Relaxed structures: NaO

One point defect at a time was put into NaO: Na vacancy; F interstitial. The perfect cell has 32 atoms. Its lattice was held, and the atoms relaxed.

NaO (Cmce), relaxed in r2SCAN:
{"group": "Cmce", "cell": {"a": 5.969, "b": 6.145, "c": 5.552}, "sites": [["Na", "8e", 0.25, 0.1531, 0.75], ["O", "8f", 0, 0.0967, 0.4149]]}

NaO (Cmce), relaxed in r2SCAN+D3(BJ):
{"group": "Cmce", "cell": {"a": 5.937, "b": 6.112, "c": 5.488}, "sites": [["Na", "8e", 0.25, 0.1525, 0.75], ["O", "8f", 0, 0.0976, 0.4147]]}

A neutral Na vacancy in NaO (Cmce), 32-atom cell, spin-polarized, relaxed in r2SCAN:
31
Lattice="-5.9693 0 -5.5524 5.9693 0 -5.5524 0 -6.1449 -5.5524" pbc="T T T"
O 0.007 -5.536 -14.356
Na -1.492 -5.183 -12.493
Na 1.606 -5.194 -12.534
O 0.011 -3.666 -11.555
O 2.905 -5.629 -10.605
O -2.992 -5.536 -10.63
O -0.013 -2.493 -10.6
Na 4.469 -4.066 -9.866
Na -4.477 -3.992 -9.717
Na 1.492 -4.02 -9.717
Na -1.464 -0.931 -9.715
Na 1.492 -0.931 -9.717
Na -1.484 -4.066 -9.568
O 0.08 -5.629 -8.828
O 2.997 -2.493 -8.833
O -2.998 -2.417 -8.804
O 2.973 -3.666 -7.878
O -3.034 -3.599 -7.891
O 0.025 -0.576 -7.857
Na 1.5 -2.12 -6.973
Na 1.378 -5.194 -6.899
Na -1.492 -2.188 -6.94
Na -4.485 -2.12 -6.908
Na 4.477 -2.079 -6.94
O 0.049 -3.599 -5.99
O -3.01 -0.576 -6.023
O 2.955 -0.628 -5.931
O 0.013 -2.417 -5.077
Na 1.492 -1.017 -4.164
Na -1.521 -0.931 -4.166
O 0.029 -0.628 -2.397

A neutral Na vacancy in NaO (Cmce), 32-atom cell, spin-polarized, relaxed in PBEsol:
31
Lattice="-6.0048 0 -5.5938 6.0048 0 -5.5938 0 -6.1483 -5.5938" pbc="T T T"
O 0.01 -5.55 -14.467
Na -1.501 -5.168 -12.586
Na 1.637 -5.193 -12.62
O 0.016 -3.65 -11.649
O 2.931 -5.635 -10.682
O -3.012 -5.55 -10.705
O -0.014 -2.512 -10.672
Na 4.494 -4.085 -9.956
Na -4.504 -3.998 -9.789
Na 1.501 -4.047 -9.789
Na -1.481 -0.941 -9.796
Na 1.501 -0.949 -9.789
Na -1.492 -4.085 -9.622
O 0.072 -5.635 -8.896
O 3.016 -2.512 -8.906
O -3.017 -2.423 -8.871
O -3.046 -3.587 -7.952
O 2.987 -3.65 -7.929
O 0.025 -0.565 -7.92
Na 1.365 -5.193 -6.958
Na -1.501 -2.178 -6.992
Na -4.512 -2.109 -6.969
Na 1.51 -2.109 -7.015
Na 4.504 -2.048 -6.992
O -3.028 -0.565 -6.064
O 0.044 -3.587 -6.032
O 2.964 -0.638 -5.97
O 0.015 -2.423 -5.113
Na 1.501 -1.009 -4.195
Na -1.522 -0.941 -4.188
O 0.038 -0.638 -2.42

A neutral Na vacancy in NaO (Cmce), 32-atom cell, spin-polarized, relaxed in r2SCAN+D3(BJ):
31
Lattice="-5.9372 0 -5.4884 5.9372 0 -5.4884 0 -6.1121 -5.4884" pbc="T T T"
O 0.007 -5.5 -14.194
Na 1.596 -5.17 -12.394
Na -1.484 -5.158 -12.349
O 0.01 -3.655 -11.422
O 2.892 -5.595 -10.487
O -2.976 -5.5 -10.503
O -0.012 -2.478 -10.475
Na 4.44 -4.042 -9.758
Na -4.453 -3.965 -9.605
Na 1.484 -4 -9.605
Na -1.454 -0.921 -9.608
Na 1.484 -0.924 -9.605
Na -1.472 -4.042 -9.451
O 0.077 -5.595 -8.723
O 2.981 -2.478 -8.735
O -2.98 -2.402 -8.701
O 2.958 -3.655 -7.787
O -3.011 -3.585 -7.79
O 0.023 -0.574 -7.765
Na -1.484 -2.17 -6.86
Na 1.492 -2.113 -6.895
Na 4.453 -2.078 -6.86
Na 1.373 -5.17 -6.815
Na -4.461 -2.113 -6.826
O -2.992 -0.574 -5.956
O 0.042 -3.585 -5.931
O 2.946 -0.625 -5.876
O 0.012 -2.402 -5.02
Na 1.484 -1.007 -4.116
Na -1.514 -0.921 -4.113
O 0.022 -0.625 -2.356

A neutral F interstitial in NaO (Cmce), 32-atom cell, spin-polarized, relaxed in r2SCAN:
{"group": "C2/m", "cell": {"a": 11.105, "b": 11.939, "c": 8.282, "beta": 132.1}, "sites": [["F", "2b", 0, 0.5, 0], ["Na", "8j", 0.0369, 0.1292, 0.3367], ["Na", "8j", 0.051, 0.3788, 0.3407], ["Na", "8j", 0.1939, 0.3799, 0.1465], ["Na", "8j", 0.199, 0.13, 0.16], ["O", "4i", 0.1641, 0, 0.9129], ["O", "4i", 0.1709, 0.5, 0.8735], ["O", "4i", 0.2285, 0, 0.3878], ["O", "4i", 0.2301, 0, 0.5673], ["O", "8j", 0.0051, 0.249, 0.0957], ["O", "8j", 0.0911, 0.2513, 0.5937]]}

A neutral F interstitial in NaO (Cmce), 32-atom cell, spin-polarized, relaxed in PBEsol:
{"group": "C2/m", "cell": {"a": 11.188, "b": 12.01, "c": 8.312, "beta": 132.3}, "sites": [["F", "2b", 0, 0.5, 0], ["Na", "8j", 0.0351, 0.1288, 0.3344], ["Na", "8j", 0.05, 0.3789, 0.3387], ["Na", "8j", 0.1942, 0.3802, 0.1475], ["Na", "8j", 0.2002, 0.1294, 0.1625], ["O", "4i", 0.1661, 0, 0.9137], ["O", "4i", 0.1705, 0.5, 0.8708], ["O", "4i", 0.2266, 0, 0.5649], ["O", "4i", 0.2317, 0, 0.3926], ["O", "8j", 0.0047, 0.2485, 0.0945], ["O", "8j", 0.0901, 0.2511, 0.5918]]}

A neutral F interstitial in NaO (Cmce), 32-atom cell, spin-polarized, relaxed in r2SCAN+D3(BJ):
{"group": "C2/m", "cell": {"a": 10.977, "b": 11.874, "c": 8.215, "beta": 131.92}, "sites": [["F", "2b", 0, 0.5, 0], ["Na", "8j", 0.0375, 0.1296, 0.3377], ["Na", "8j", 0.0511, 0.379, 0.3411], ["Na", "8j", 0.1948, 0.3796, 0.1465], ["Na", "8j", 0.1983, 0.13, 0.1594], ["O", "4i", 0.1623, 0, 0.9124], ["O", "4i", 0.1712, 0.5, 0.8742], ["O", "4i", 0.2283, 0, 0.3877], ["O", "4i", 0.23, 0, 0.5684], ["O", "8j", 0.005, 0.2495, 0.0963], ["O", "8j", 0.0917, 0.2517, 0.5949]]}
